Relaxed structures: P4/mmm NbRu(101) on F-43m ErAuSn(100)

6 cells of NbRu(101) on 4 of ErAuSn(100), with [10-1] along [01-1]; the film is strained by +2.7% and +2.6% in the plane and −3.5% along its normal. The learned potential PET-MAD placed the film on the substrate, for up to three pairs of terminations. DFT then relaxed up to 6 Å on each side of the interface, with the rest of the substrate held and the rest of the film rigid, and the same atoms of each slab alone.

The interface (28 Au, 28 Er, 36 Nb, 36 Ru and 28 Sn atoms), relaxed in r2SCAN+rVV10:
156
Lattice="0 9.3589 0 -9.3589 0 0 0 0 50.4" pbc="T T F"
Au -2.339 4.676 7.601
Au -7.019 9.355 7.601
Sn -2.345 2.263 8.823
Sn -7.021 2.419 8.821
Sn -7.024 6.942 8.823
Sn -2.342 7.099 8.821
Er -4.481 0.004 8.917
Er -0.207 0.005 8.91
Er -9.16 4.683 8.917
Er -4.886 4.684 8.91
Au -4.681 2.345 10.574
Au -0.002 2.341 10.574
Au -4.681 7.021 10.574
Au -0.001 7.025 10.574
Sn -4.668 0.001 12.261
Sn -0.012 0.001 12.261
Er -7.02 2.338 12.252
Er -2.34 2.343 12.253
Sn -9.347 4.68 12.261
Sn -4.692 4.68 12.261
Er -7.019 7.022 12.253
Er -2.34 7.017 12.252
Au -7.019 0 13.943
Au -2.34 0 13.943
Au -7.019 4.679 13.943
Au -2.34 4.679 13.943
Er -4.679 0 15.597
Er 0 0 15.597
Sn -7.019 2.34 15.597
Sn -2.34 2.34 15.597
Er -4.679 4.679 15.597
Er 0 4.679 15.597
Sn -7.019 7.019 15.597
Sn -2.34 7.019 15.597
Au -4.679 2.34 17.252
Au 0 2.34 17.252
Au -4.679 7.019 17.252
Au 0 7.019 17.252
Sn -4.679 0 18.906
Sn 0 0 18.906
Er -7.019 2.34 18.906
Er -2.34 2.34 18.906
Sn -4.679 4.679 18.906
Sn 0 4.679 18.906
Er -7.019 7.019 18.906
Er -2.34 7.019 18.906
Au -7.019 0 20.561
Au -2.34 0 20.561
Au -7.019 4.679 20.561
Au -2.34 4.679 20.561
Er -4.679 0 22.215
Er 0 0 22.215
Sn -7.019 2.34 22.215
Sn -2.34 2.34 22.215
Er -4.679 4.679 22.215
Er 0 4.679 22.215
Sn -7.019 7.019 22.215
Sn -2.34 7.019 22.215
Au -4.679 2.34 23.869
Au 0 2.34 23.869
Au -4.679 7.019 23.869
Au 0 7.019 23.869
Er -7.017 2.346 25.449
Er -7.021 7.025 25.45
Sn -4.666 -0.001 25.537
Sn -0.018 0.006 25.537
Sn -4.661 4.686 25.537
Sn -0.014 4.679 25.536
Er -2.343 2.344 25.597
Er -2.337 7.023 25.598
Au -7.029 0.008 27.075
Au -7.01 4.687 27.075
Au -2.338 0.005 27.246
Au -2.34 4.683 27.245
Sn -6.884 2.349 28.526
Sn -7.16 7.03 28.528
Er -4.706 0.237 29.001
Er -4.685 4.451 29.025
Er -9.331 4.914 28.998
Sn -2.399 7.019 29.048
Er -9.353 9.14 29.028
Sn -2.273 2.339 29.05
Au -5.02 7.034 30.04
Au -9.009 2.36 30.057
Ru -2.245 4.606 31.237
Ru -2.423 9.281 31.239
Nb -6.696 2.286 31.479
Nb -7.322 6.968 31.485
Nb -3.919 2.333 31.599
Nb -0.756 7.016 31.599
Ru -8.549 4.646 31.802
Ru -5.483 9.315 31.803
Ru -5.45 4.649 31.864
Ru -8.58 9.324 31.865
Nb -1.3 2.131 32.034
Nb -3.384 6.812 32.03
Nb -3.674 0.007 33.572
Nb -1.004 4.689 33.567
Nb -7.066 4.605 33.823
Nb -6.97 9.284 33.824
Ru -5.483 2.247 33.904
Ru -8.529 2.28 33.907
Nb -3.882 4.59 33.855
Ru -8.552 6.927 33.902
Ru -5.506 6.959 33.908
Nb -0.795 9.267 33.853
Ru -2.432 2.329 34.206
Ru -2.248 7.009 34.202
Ru -5.502 4.506 35.986
Ru -8.6 4.579 35.989
Ru -8.534 9.184 35.986
Ru -5.437 9.259 35.994
Nb -7.059 2.246 36.11
Nb -0.711 2.377 36.106
Ru -2.346 4.671 36.146
Nb -6.98 6.922 36.113
Nb -3.968 7.055 36.106
Ru -2.332 9.346 36.146
Nb -3.982 2.321 36.159
Nb -0.695 7 36.157
Nb -7.019 0.295 38.281
Nb -3.899 0.295 38.281
Nb -0.779 0.295 38.281
Ru -8.579 2.634 38.281
Ru -5.459 2.634 38.281
Ru -2.339 2.634 38.281
Nb -7.019 4.974 38.281
Nb -3.899 4.974 38.281
Nb -0.779 4.974 38.281
Ru -8.579 7.314 38.281
Ru -5.459 7.314 38.281
Ru -2.339 7.314 38.281
Ru -8.579 0.351 40.524
Ru -5.459 0.351 40.524
Ru -2.339 0.351 40.524
Nb -7.017 2.683 40.489
Nb -3.897 2.683 40.489
Nb -0.777 2.683 40.489
Ru -8.579 5.031 40.524
Ru -5.459 5.031 40.524
Ru -2.339 5.031 40.524
Nb -7.017 7.362 40.489
Nb -3.897 7.362 40.489
Nb -0.777 7.362 40.489
Ru -8.571 2.699 42.493
Ru -5.452 2.699 42.493
Ru -2.332 2.699 42.493
Ru -8.571 7.379 42.493
Ru -5.452 7.379 42.493
Ru -2.332 7.379 42.493
Nb -7.018 0.343 42.68
Nb -3.898 0.343 42.68
Nb -0.779 0.343 42.68
Nb -7.018 5.023 42.68
Nb -3.898 5.023 42.68
Nb -0.779 5.023 42.68

The strained slab of P4/mmm NbRu(101) alone (36 Nb and 36 Ru atoms), relaxed in r2SCAN+rVV10:
72
Lattice="0 9.3589 0 -9.3589 0 0 0 0 24" pbc="T T F"
Nb -7.019 1.754 6.499
Nb -3.9 1.754 6.498
Nb -0.78 1.754 6.498
Nb -7.019 6.435 6.498
Nb -3.9 6.435 6.498
Nb -0.78 6.435 6.498
Ru -8.579 4.027 6.688
Ru -5.46 4.027 6.688
Ru -2.34 4.027 6.688
Ru -8.579 8.706 6.689
Ru -5.459 8.706 6.689
Ru -2.34 8.706 6.689
Ru -8.579 1.674 8.567
Ru -5.459 1.674 8.567
Ru -2.34 1.674 8.567
Ru -8.579 6.353 8.566
Ru -5.46 6.353 8.567
Ru -2.339 6.353 8.567
Nb -7.019 4.101 8.728
Nb -3.899 4.101 8.728
Nb -0.78 4.101 8.728
Nb -7.019 8.78 8.73
Nb -3.899 8.78 8.73
Nb -0.78 8.78 8.73
Nb -7.02 2.301 10.815
Nb -3.9 2.301 10.815
Nb -0.781 2.301 10.815
Nb -7.02 6.98 10.814
Nb -3.9 6.98 10.815
Nb -0.781 6.98 10.815
Ru -8.579 0.025 11.047
Ru -5.46 0.025 11.048
Ru -2.34 0.025 11.048
Ru -8.579 4.703 11.047
Ru -5.46 4.703 11.047
Ru -2.34 4.703 11.047
Nb -7.019 0.036 13.096
Nb -3.899 0.036 13.096
Nb -0.78 0.036 13.096
Ru -8.579 2.376 13.096
Ru -5.459 2.376 13.096
Ru -2.34 2.376 13.096
Nb -7.019 4.715 13.096
Nb -3.899 4.715 13.096
Nb -0.78 4.715 13.096
Ru -8.579 7.055 13.096
Ru -5.459 7.055 13.096
Ru -2.34 7.055 13.096
Ru -8.579 0.093 15.339
Ru -5.459 0.093 15.339
Ru -2.34 0.093 15.339
Nb -7.017 2.424 15.304
Nb -3.897 2.424 15.304
Nb -0.778 2.424 15.304
Ru -8.579 4.772 15.339
Ru -5.459 4.772 15.339
Ru -2.34 4.772 15.339
Nb -7.017 7.104 15.304
Nb -3.897 7.104 15.304
Nb -0.778 7.104 15.304
Ru -8.572 2.441 17.309
Ru -5.452 2.441 17.309
Ru -2.332 2.441 17.309
Ru -8.572 7.12 17.309
Ru -5.452 7.12 17.309
Ru -2.332 7.12 17.309
Nb -7.018 0.085 17.496
Nb -3.899 0.085 17.496
Nb -0.779 0.085 17.496
Nb -7.018 4.764 17.496
Nb -3.899 4.764 17.496
Nb -0.779 4.764 17.496
